Relaxed structures: Mo(110) on MgWO4(−111) (wolframite structure)

The metal film is strained to fit the substrate, and the learned potential PET-MAD placed it. DFT then relaxed the substrate's upper half and the film's two nearest planes, with the rest of the film rigid.

The substrate's slab alone (12 Mg, 48 O and 12 W atoms), relaxed in r2SCAN+rVV10:
72
Lattice="6.7478 0 0 -0.3437 13.208 0 0 0 27.478" pbc="T T F"
O 4.972 5.843 5.5
O 1.426 12.447 5.5
O 2.415 5.964 5.558
O 5.617 12.568 5.558
O 4.18 1.388 5.835
O 0.634 7.992 5.835
Mg 2.248 1.281 6.33
O 2.578 3.505 6.311
Mg 5.45 7.885 6.33
O 5.78 10.109 6.311
O 0.258 1.796 6.385
O 3.46 8.4 6.385
W 3.934 4.795 6.505
W 0.388 11.399 6.505
W 5.547 0.702 6.677
W 2.001 7.306 6.677
Mg 0.606 3.83 6.902
Mg 3.808 10.434 6.902
O 5.279 3.82 7.237
O 1.734 10.424 7.237
O 0.734 5.784 7.54
O 3.936 12.387 7.54
O 3.489 5.909 7.842
O -0.057 12.513 7.842
O 2.526 1.099 8.379
O 5.728 7.702 8.379
O 5.215 1.204 8.526
O 1.669 7.808 8.526
O 0.784 3.157 8.833
O 3.986 9.761 8.833
Mg 5.518 3.101 9.287
W 0.371 6.345 9.321
Mg 1.972 9.705 9.287
W 3.573 12.949 9.321
O 3.503 3.527 9.45
O -0.043 10.131 9.45
O 5.759 5.211 9.581
O 2.213 11.815 9.581
W 2.138 2.376 9.723
W 5.34 8.98 9.723
Mg 3.752 5.662 9.839
Mg 0.206 12.266 9.839
O 1.713 5.578 10.234
O 4.915 12.182 10.234
O 0.84 0.936 10.53
O 4.042 7.54 10.53
O 3.526 1.034 10.661
O -0.02 7.638 10.661
O 5.771 2.84 11.203
O 2.225 9.444 11.203
O 1.775 2.953 11.509
O 4.977 9.557 11.509
O 3.973 4.925 11.822
O 0.427 11.529 11.822
Mg 1.892 4.905 12.153
Mg 5.094 11.509 12.153
W 0.513 1.444 12.382
W 3.715 8.048 12.382
W 5.322 3.945 12.545
W 1.776 10.549 12.545
O 5.801 0.348 12.665
Mg 3.81 0.867 12.709
O -0.073 5.236 12.74
O 2.255 6.953 12.665
Mg 0.265 7.471 12.709
O 3.129 11.839 12.74
O 1.879 0.753 13.221
O 5.081 7.358 13.221
O 0.093 2.785 13.5
O 4.282 2.888 13.54
O 3.295 9.389 13.5
O 0.737 9.492 13.54

The strained film alone (52 Mo atoms), relaxed in r2SCAN+rVV10:
52
Lattice="6.7478 0 0 -0.3437 13.208 0 0 0 27.478" pbc="T T F"
Mo 0.437 1.012 15.821
Mo 3.006 2.028 15.821
Mo 5.575 3.044 15.821
Mo 1.396 4.06 15.821
Mo 3.965 5.076 15.821
Mo 6.534 6.092 15.821
Mo 2.354 7.108 15.821
Mo 4.923 8.124 15.821
Mo 0.744 9.14 15.821
Mo 3.313 10.156 15.821
Mo 5.882 11.172 15.821
Mo 1.703 12.188 15.821
Mo 4.272 13.204 15.821
Mo 2.528 0.504 17.993
Mo 5.097 1.52 17.993
Mo 0.918 2.536 17.993
Mo 3.487 3.552 17.993
Mo 6.056 4.568 17.993
Mo 1.877 5.584 17.993
Mo 4.446 6.6 17.993
Mo 0.267 7.616 17.993
Mo 2.836 8.632 17.993
Mo 5.405 9.648 17.993
Mo 1.226 10.664 17.993
Mo 3.795 11.68 17.993
Mo 6.364 12.696 17.993
Mo 0.439 1.011 20.25
Mo 3.008 2.027 20.25
Mo 5.577 3.043 20.25
Mo 1.398 4.059 20.25
Mo 3.967 5.075 20.25
Mo 6.535 6.091 20.25
Mo 2.357 7.107 20.25
Mo 4.925 8.123 20.25
Mo 0.746 9.139 20.25
Mo 3.315 10.155 20.25
Mo 5.884 11.171 20.25
Mo 1.705 12.187 20.25
Mo 4.274 13.203 20.25
Mo 2.528 0.503 22.473
Mo 5.097 1.519 22.473
Mo 0.918 2.535 22.473
Mo 3.487 3.551 22.473
Mo 6.056 4.567 22.473
Mo 1.877 5.583 22.473
Mo 4.446 6.599 22.473
Mo 0.267 7.615 22.473
Mo 2.836 8.631 22.473
Mo 5.405 9.647 22.473
Mo 1.226 10.663 22.473
Mo 3.795 11.679 22.473
Mo 6.364 12.695 22.473
